Relaxed structures: P63mc ZnO(0001)B on F-43m BP(111)A

4 cells of ZnO(0001)B on 4 of BP(111)A, with [2-1-10] along [10-1]; the film is strained by −1.0% and −1.0% in the plane and +0.9% along its normal. The learned potential PET-MAD placed the film on the substrate, for up to three pairs of terminations. DFT then relaxed up to 6 Å on each side of the interface, with the rest of the substrate held and the rest of the film rigid, and the same atoms of each slab alone.

The interface (36 B, 36 O, 36 P and 36 Zn atoms), relaxed in r2SCAN+rVV10:
144
Lattice="6.4021 0 0 3.201 5.5444 0 0 0 60.48" pbc="T T F"
B 1.61 0.911 7.531
P 4.811 2.786 8.133
P 0.058 0.032 8.332
P 1.617 2.717 8.327
P 3.149 0.051 8.351
B 4.801 1.017 8.898
B 3.273 3.666 8.91
B 6.343 3.663 8.895
B 1.589 0.945 9.286
P 4.814 0.921 10.927
P 3.205 3.694 10.926
P 6.403 3.687 10.918
P 1.611 0.925 11.116
B 3.219 1.847 11.621
B 6.388 1.848 11.627
B 4.801 4.602 11.621
B 8.004 4.621 11.582
P 3.201 1.848 13.575
P 6.402 1.848 13.575
P 4.802 4.62 13.575
P 8.003 4.62 13.575
B 0 0 14.229
B 3.201 0 14.229
B 1.601 2.772 14.229
B 4.802 2.772 14.229
P 0 0 16.189
P 3.201 0 16.189
P 1.601 2.772 16.189
P 4.802 2.772 16.189
B 1.601 0.924 16.842
B 4.802 0.924 16.842
B 3.201 3.696 16.842
B 6.402 3.696 16.842
P 1.601 0.924 18.803
P 4.802 0.924 18.803
P 3.201 3.696 18.803
P 6.402 3.696 18.803
B 3.201 1.848 19.456
B 6.402 1.848 19.456
B 4.802 4.62 19.456
B 8.003 4.62 19.456
P 3.201 1.848 21.416
P 6.402 1.848 21.416
P 4.802 4.62 21.416
P 8.003 4.62 21.416
B 0 0 22.07
B 3.201 0 22.07
B 1.601 2.772 22.07
B 4.802 2.772 22.07
P 0 0 24.03
P 3.201 0 24.03
P 1.601 2.772 24.03
P 4.802 2.772 24.03
B 1.601 0.924 24.683
B 4.802 0.924 24.683
B 3.201 3.696 24.683
B 6.402 3.696 24.683
P 6.402 3.696 26.616
P 1.6 0.923 26.654
P 4.801 0.924 26.655
P 3.201 3.696 26.654
B 3.2 1.848 27.309
B 6.402 1.862 27.295
B 4.813 4.613 27.295
B 7.99 4.613 27.295
P 6.402 1.957 29.245
P 4.896 4.565 29.245
P 7.907 4.566 29.246
P 3.201 1.847 29.275
B 4.807 2.776 29.979
B 7.994 2.776 29.977
B 6.401 5.535 29.978
Zn 0 0 30.18
O 3.198 0.001 31.502
O 1.6 2.77 31.501
O 4.798 2.77 31.503
O 9.598 5.542 32.101
Zn 6.4 3.695 32.286
Zn 1.649 0.952 32.387
Zn 4.744 0.953 32.389
Zn 3.197 3.632 32.389
O 6.399 3.695 34.21
O 1.627 0.94 34.316
O 4.769 0.94 34.317
O 3.198 3.661 34.317
Zn 4.813 2.78 35.008
Zn 7.984 2.779 35.008
Zn 6.398 5.526 35.008
Zn 9.6 5.543 34.962
O 4.796 2.77 36.944
O 7.997 2.77 36.944
O 6.397 5.542 36.944
O 9.598 5.542 36.944
Zn 1.595 0.922 37.602
Zn 4.796 0.922 37.602
Zn 3.195 3.694 37.602
Zn 6.396 3.694 37.602
O 1.596 0.922 39.57
O 4.797 0.922 39.57
O 3.196 3.694 39.57
O 6.398 3.694 39.57
Zn 4.797 2.77 40.225
Zn 7.998 2.77 40.225
Zn 6.398 5.542 40.225
Zn 9.599 5.542 40.225
O 4.796 2.77 42.194
O 7.997 2.77 42.194
O 6.397 5.542 42.194
O 9.598 5.542 42.194
Zn 1.595 0.922 42.852
Zn 4.796 0.922 42.852
Zn 3.195 3.694 42.852
Zn 6.396 3.694 42.852
O 1.596 0.922 44.82
O 4.797 0.922 44.82
O 3.196 3.694 44.82
O 6.398 3.694 44.82
Zn 4.797 2.77 45.475
Zn 7.998 2.77 45.475
Zn 6.398 5.542 45.475
Zn 9.599 5.542 45.475
O 4.796 2.77 47.444
O 7.997 2.77 47.444
O 6.397 5.542 47.444
O 9.598 5.542 47.444
Zn 1.595 0.922 48.102
Zn 4.796 0.922 48.102
Zn 3.195 3.694 48.102
Zn 6.396 3.694 48.102
O 3.197 3.689 50.03
O 1.589 0.921 50.071
O 4.806 0.924 50.071
O 6.399 3.679 50.072
Zn 6.399 5.537 50.64
Zn 1.639 2.788 50.773
Zn 4.757 2.791 50.773
Zn 3.196 5.493 50.767
O 1.609 2.759 52.71
O 4.792 2.768 52.71
O 3.193 5.516 52.706
O 6.399 5.529 52.715
Zn 1.559 0.924 52.995
Zn 4.831 0.934 52.997
Zn 6.404 3.642 52.996

The strained slab of P63mc ZnO(0001)B alone (36 O and 36 Zn atoms), relaxed in r2SCAN+rVV10:
72
Lattice="6.4021 0 0 3.201 5.5444 0 0 0 35.84" pbc="T T F"
Zn 7.996 4.621 6.803
O 7.996 2.88 7.666
O 6.488 5.491 7.666
O 9.503 5.491 7.667
O 4.794 2.772 7.752
Zn 1.594 0.924 8.073
Zn 4.794 1.046 8.48
Zn 3.3 3.636 8.48
Zn 6.29 3.635 8.479
O 1.594 0.923 10.154
O 4.795 0.917 10.412
O 3.189 3.699 10.412
O 6.401 3.698 10.411
Zn 0.036 0.024 10.991
Zn 3.152 0.024 10.991
Zn 1.594 2.723 10.991
Zn 4.795 2.772 11.037
O 4.795 2.771 12.965
O 7.996 2.771 12.965
O 6.396 5.543 12.965
O 9.597 5.543 12.965
Zn 1.594 0.923 13.622
Zn 4.795 0.923 13.622
Zn 3.194 3.695 13.622
Zn 6.396 3.695 13.622
O 1.595 0.923 15.591
O 4.796 0.923 15.591
O 3.196 3.695 15.591
O 6.397 3.695 15.591
Zn 4.796 2.771 16.246
Zn 7.997 2.771 16.246
Zn 6.397 5.543 16.246
Zn 9.598 5.543 16.246
O 4.795 2.771 18.215
O 7.996 2.771 18.215
O 6.396 5.543 18.215
O 9.597 5.543 18.215
Zn 1.594 0.923 18.872
Zn 4.795 0.923 18.872
Zn 3.194 3.695 18.872
Zn 6.396 3.695 18.872
O 1.595 0.923 20.841
O 4.796 0.923 20.841
O 3.196 3.695 20.841
O 6.397 3.695 20.841
Zn 4.796 2.771 21.496
Zn 7.997 2.771 21.496
Zn 6.397 5.543 21.496
Zn 9.598 5.543 21.496
O 4.795 2.771 23.465
O 7.996 2.771 23.465
O 6.396 5.543 23.465
O 9.597 5.543 23.465
Zn 1.594 0.923 24.122
Zn 4.795 0.923 24.122
Zn 3.194 3.695 24.122
Zn 6.396 3.695 24.122
O 1.588 0.922 26.092
O 4.805 0.925 26.092
O 3.196 3.691 26.051
O 6.399 3.68 26.093
Zn 6.398 5.538 26.661
Zn 1.638 2.789 26.794
Zn 4.756 2.792 26.794
Zn 3.195 5.494 26.788
O 1.608 2.76 28.731
O 4.791 2.769 28.731
O 3.192 5.517 28.727
O 6.398 5.53 28.735
Zn 1.558 0.925 29.015
Zn 4.83 0.935 29.018
Zn 6.403 3.643 29.017

The interface (36 B, 36 O, 36 P and 36 Zn atoms), relaxed in r2SCAN+rVV10:
144
Lattice="6.4021 0 0 3.201 5.5444 0 0 0 60.48" pbc="T T F"
P 0.039 0.028 7.07
P 3.163 0.027 7.066
P 1.603 2.727 7.06
B 4.802 0.482 7.93
B 1.602 0.927 7.89
B 2.812 3.923 7.925
B 6.796 3.922 7.928
P 1.602 0.925 9.812
P 4.803 0.929 9.808
P 3.204 3.696 9.805
P 6.403 3.696 9.806
B 3.196 1.846 10.453
B 6.41 1.846 10.452
B 4.803 4.628 10.451
B 8.003 4.621 10.486
P 3.201 1.848 12.423
P 6.402 1.848 12.423
P 4.802 4.62 12.423
P 8.003 4.62 12.423
B 0 0 13.077
B 3.201 0 13.077
B 1.601 2.772 13.077
B 4.802 2.772 13.077
P 0 0 15.037
P 3.201 0 15.037
P 1.601 2.772 15.037
P 4.802 2.772 15.037
B 1.601 0.924 15.69
B 4.802 0.924 15.69
B 3.201 3.696 15.69
B 6.402 3.696 15.69
P 1.601 0.924 17.651
P 4.802 0.924 17.651
P 3.201 3.696 17.651
P 6.402 3.696 17.651
B 3.201 1.848 18.304
B 6.402 1.848 18.304
B 4.802 4.62 18.304
B 8.003 4.62 18.304
P 3.201 1.848 20.264
P 6.402 1.848 20.264
P 4.802 4.62 20.264
P 8.003 4.62 20.264
B 0 0 20.918
B 3.201 0 20.918
B 1.601 2.772 20.918
B 4.802 2.772 20.918
P 0 0 22.878
P 3.201 0 22.878
P 1.601 2.772 22.878
P 4.802 2.772 22.878
B 1.601 0.924 23.531
B 4.802 0.924 23.531
B 3.201 3.696 23.531
B 6.402 3.696 23.531
P 1.601 0.925 25.501
P 4.801 0.925 25.501
P 3.201 3.695 25.501
P 6.402 3.696 25.468
B 6.4 1.868 26.141
B 4.818 4.609 26.14
B 7.982 4.609 26.139
B 3.2 1.847 26.17
P 3.201 1.848 28.148
P 6.403 1.864 28.097
P 4.815 4.614 28.096
P 7.99 4.613 28.094
B 9.597 5.541 28.625
B 3.196 0.004 28.86
B 1.602 2.766 28.86
B 4.79 2.766 28.86
O 4.803 2.773 30.361
O 7.995 2.775 30.362
O 6.401 5.537 30.362
P 0 0 30.517
Zn 6.399 3.695 31.136
Zn 1.732 1 31.332
Zn 4.666 0.996 31.332
Zn 3.196 3.543 31.332
O 6.399 3.694 33.095
O 1.644 0.949 33.276
O 4.753 0.948 33.275
O 3.198 3.642 33.275
Zn 4.832 2.789 33.929
Zn 7.965 2.79 33.929
Zn 6.399 5.503 33.929
Zn 9.601 5.543 33.865
O 4.8 2.771 35.866
O 8.001 2.771 35.866
O 6.4 5.543 35.866
O 9.601 5.543 35.866
Zn 1.599 0.922 36.522
Zn 4.8 0.922 36.522
Zn 3.199 3.695 36.522
Zn 6.4 3.695 36.522
O 1.598 0.922 38.491
O 4.798 0.922 38.491
O 3.198 3.694 38.491
O 6.399 3.694 38.491
Zn 4.798 2.77 39.148
Zn 7.999 2.77 39.148
Zn 6.399 5.543 39.148
Zn 9.6 5.543 39.148
O 4.8 2.771 41.116
O 8.001 2.771 41.116
O 6.4 5.543 41.116
O 9.601 5.543 41.116
Zn 1.599 0.922 41.772
Zn 4.8 0.922 41.772
Zn 3.199 3.695 41.772
Zn 6.4 3.695 41.772
O 1.598 0.922 43.741
O 4.798 0.922 43.741
O 3.198 3.694 43.741
O 6.399 3.694 43.741
Zn 4.798 2.77 44.398
Zn 7.999 2.77 44.398
Zn 6.399 5.543 44.398
Zn 9.6 5.543 44.398
O 4.8 2.771 46.366
O 8.001 2.771 46.366
O 6.4 5.543 46.366
O 9.601 5.543 46.366
Zn 1.599 0.922 47.022
Zn 4.8 0.922 47.022
Zn 3.199 3.695 47.022
Zn 6.4 3.695 47.022
O 1.653 0.894 48.996
O 4.746 0.896 48.997
O 3.2 3.698 48.96
O 6.4 3.762 48.997
Zn 6.4 0.033 49.556
Zn 4.827 2.759 49.556
Zn 7.973 2.757 49.555
Zn 3.199 0.002 49.892
O 1.615 2.785 51.501
O 4.788 2.788 51.502
O 3.2 5.531 51.501
Zn 3.201 3.699 51.776
O 3.201 0.007 51.981
Zn 1.449 1.015 52.43
Zn 4.953 1.017 52.429
Zn 6.404 3.528 52.426
O 6.404 1.855 53.465

The strained slab of P63mc ZnO(0001)B alone (36 O and 36 Zn atoms), relaxed in r2SCAN+rVV10:
72
Lattice="6.4021 0 0 3.201 5.5444 0 0 0 35.84" pbc="T T F"
O 4.822 2.787 6.537
O 7.966 2.786 6.539
O 6.394 5.512 6.534
Zn 1.819 1.052 7.14
Zn 4.567 1.053 7.136
Zn 3.193 3.436 7.129
Zn 6.394 3.696 7.072
O 1.584 0.916 9.079
O 4.808 0.915 9.075
O 3.196 3.707 9.072
O 6.397 3.694 9.118
Zn 4.812 2.779 9.741
Zn 7.981 2.78 9.742
Zn 6.397 5.522 9.743
Zn 9.597 5.539 9.747
O 4.797 2.769 11.708
O 7.998 2.769 11.708
O 6.398 5.542 11.708
O 9.599 5.542 11.708
Zn 1.596 0.921 12.363
Zn 4.797 0.921 12.363
Zn 3.197 3.693 12.363
Zn 6.398 3.693 12.363
O 1.595 0.921 14.332
O 4.796 0.921 14.332
O 3.196 3.693 14.332
O 6.397 3.693 14.332
Zn 4.796 2.769 14.989
Zn 7.997 2.769 14.989
Zn 6.397 5.542 14.989
Zn 9.598 5.542 14.989
O 4.797 2.769 16.958
O 7.998 2.769 16.958
O 6.398 5.542 16.958
O 9.599 5.542 16.958
Zn 1.596 0.921 17.613
Zn 4.797 0.921 17.613
Zn 3.197 3.693 17.613
Zn 6.398 3.693 17.613
O 1.595 0.921 19.582
O 4.796 0.921 19.582
O 3.196 3.693 19.582
O 6.397 3.693 19.582
Zn 4.796 2.769 20.239
Zn 7.997 2.769 20.239
Zn 6.397 5.542 20.239
Zn 9.598 5.542 20.239
O 4.797 2.769 22.208
O 7.998 2.769 22.208
O 6.398 5.542 22.208
O 9.599 5.542 22.208
Zn 1.596 0.921 22.863
Zn 4.797 0.921 22.863
Zn 3.197 3.693 22.863
Zn 6.398 3.693 22.863
O 1.651 0.893 24.837
O 4.744 0.895 24.838
O 3.197 3.697 24.801
O 6.398 3.761 24.838
Zn 6.398 0.032 25.398
Zn 4.824 2.758 25.397
Zn 7.971 2.756 25.397
Zn 3.197 0.001 25.733
O 1.613 2.783 27.342
O 4.786 2.787 27.343
O 3.198 5.53 27.343
Zn 3.199 3.698 27.617
O 3.199 0.006 27.822
Zn 1.446 1.014 28.272
Zn 4.951 1.016 28.27
Zn 6.402 3.527 28.267
O 6.401 1.854 29.306

The interface (36 B, 36 O, 36 P and 36 Zn atoms), relaxed in r2SCAN+rVV10:
144
Lattice="6.4021 0 0 3.201 5.5444 0 0 0 60.48" pbc="T T F"
B 1.61 0.911 6.856
P 4.811 2.786 7.458
P 0.058 0.032 7.656
P 3.149 0.051 7.676
P 1.617 2.717 7.651
B 4.801 1.017 8.222
B 3.273 3.666 8.234
B 6.343 3.663 8.219
B 1.589 0.945 8.61
P 6.403 3.687 10.242
P 4.814 0.921 10.251
P 3.205 3.694 10.25
P 1.611 0.925 10.44
B 3.219 1.847 10.945
B 4.801 4.602 10.945
B 8.004 4.621 10.906
B 6.388 1.848 10.951
P 3.201 1.848 12.9
P 6.402 1.848 12.9
P 4.802 4.62 12.9
P 8.003 4.62 12.9
B 0 0 13.553
B 3.201 0 13.553
B 1.601 2.772 13.553
B 4.802 2.772 13.553
P 0 0 15.513
P 3.201 0 15.513
P 1.601 2.772 15.513
P 4.802 2.772 15.513
B 1.601 0.924 16.166
B 4.802 0.924 16.166
B 3.201 3.696 16.166
B 6.402 3.696 16.166
P 1.601 0.924 18.127
P 4.802 0.924 18.127
P 3.201 3.696 18.127
P 6.402 3.696 18.127
B 3.201 1.848 18.78
B 6.402 1.848 18.78
B 4.802 4.62 18.78
B 8.003 4.62 18.78
P 3.201 1.848 20.74
P 6.402 1.848 20.74
P 4.802 4.62 20.74
P 8.003 4.62 20.74
B 0 0 21.394
B 3.201 0 21.394
B 1.601 2.772 21.394
B 4.802 2.772 21.394
P 0 0 23.354
P 3.201 0 23.354
P 1.601 2.772 23.354
P 4.802 2.772 23.354
B 1.601 0.924 24.007
B 4.802 0.924 24.007
B 3.201 3.696 24.007
B 6.402 3.696 24.007
P 1.6 0.923 25.971
P 4.801 0.924 25.97
P 3.201 3.696 25.97
P 6.401 3.695 25.965
B 3.201 1.848 26.623
B 6.402 1.851 26.635
B 4.804 4.619 26.635
B 7.999 4.618 26.633
P 3.202 1.849 28.577
P 6.4 1.849 28.581
P 4.801 4.618 28.581
P 8 4.619 28.577
B 3.201 0.019 29.311
B 1.617 2.762 29.311
B 4.79 2.765 29.306
O 3.203 0.032 30.793
O 1.629 2.757 30.793
O 4.778 2.758 30.79
Zn 1.322 0.763 31.409
Zn 5.082 0.766 31.408
Zn 3.205 4.016 31.409
Zn 6.404 3.696 31.49
O 1.601 0.923 33.371
O 4.802 0.923 33.37
O 3.202 3.695 33.37
O 6.403 3.695 33.403
Zn 3.202 0.022 34.043
Zn 1.621 2.76 34.043
Zn 4.783 2.76 34.043
Zn 3.202 5.543 34.06
O 1.601 2.771 36.006
O 4.802 2.771 36.006
O 3.202 5.543 36.006
O 6.403 5.543 36.006
Zn 1.601 0.923 36.662
Zn 4.802 0.923 36.662
Zn 3.202 3.695 36.662
Zn 6.403 3.695 36.662
O 1.6 0.923 38.63
O 4.801 0.923 38.63
O 3.201 3.695 38.63
O 6.402 3.695 38.63
Zn 1.6 2.771 39.288
Zn 4.801 2.771 39.288
Zn 3.201 5.543 39.288
Zn 6.402 5.543 39.288
O 1.601 2.771 41.256
O 4.802 2.771 41.256
O 3.202 5.543 41.256
O 6.403 5.543 41.256
Zn 1.601 0.923 41.912
Zn 4.802 0.923 41.912
Zn 3.202 3.695 41.912
Zn 6.403 3.695 41.912
O 1.6 0.923 43.88
O 4.801 0.923 43.88
O 3.201 3.695 43.88
O 6.402 3.695 43.88
Zn 1.6 2.771 44.538
Zn 4.801 2.771 44.538
Zn 3.201 5.543 44.538
Zn 6.402 5.543 44.538
O 1.601 2.771 46.506
O 4.802 2.771 46.506
O 3.202 5.543 46.506
O 6.403 5.543 46.506
Zn 1.601 0.923 47.162
Zn 4.802 0.923 47.162
Zn 3.202 3.695 47.162
Zn 6.403 3.695 47.162
O 1.656 0.895 49.136
O 4.749 0.896 49.137
O 3.202 3.699 49.1
O 6.403 3.762 49.136
Zn 6.403 0.033 49.696
Zn 4.83 2.76 49.696
Zn 7.976 2.758 49.695
Zn 3.202 0.003 50.032
O 1.618 2.785 51.641
O 4.791 2.789 51.642
O 3.203 5.531 51.641
Zn 3.204 3.7 51.916
O 3.204 0.008 52.12
Zn 1.451 1.016 52.57
Zn 4.956 1.017 52.569
Zn 6.407 3.529 52.566
O 6.407 1.856 53.605
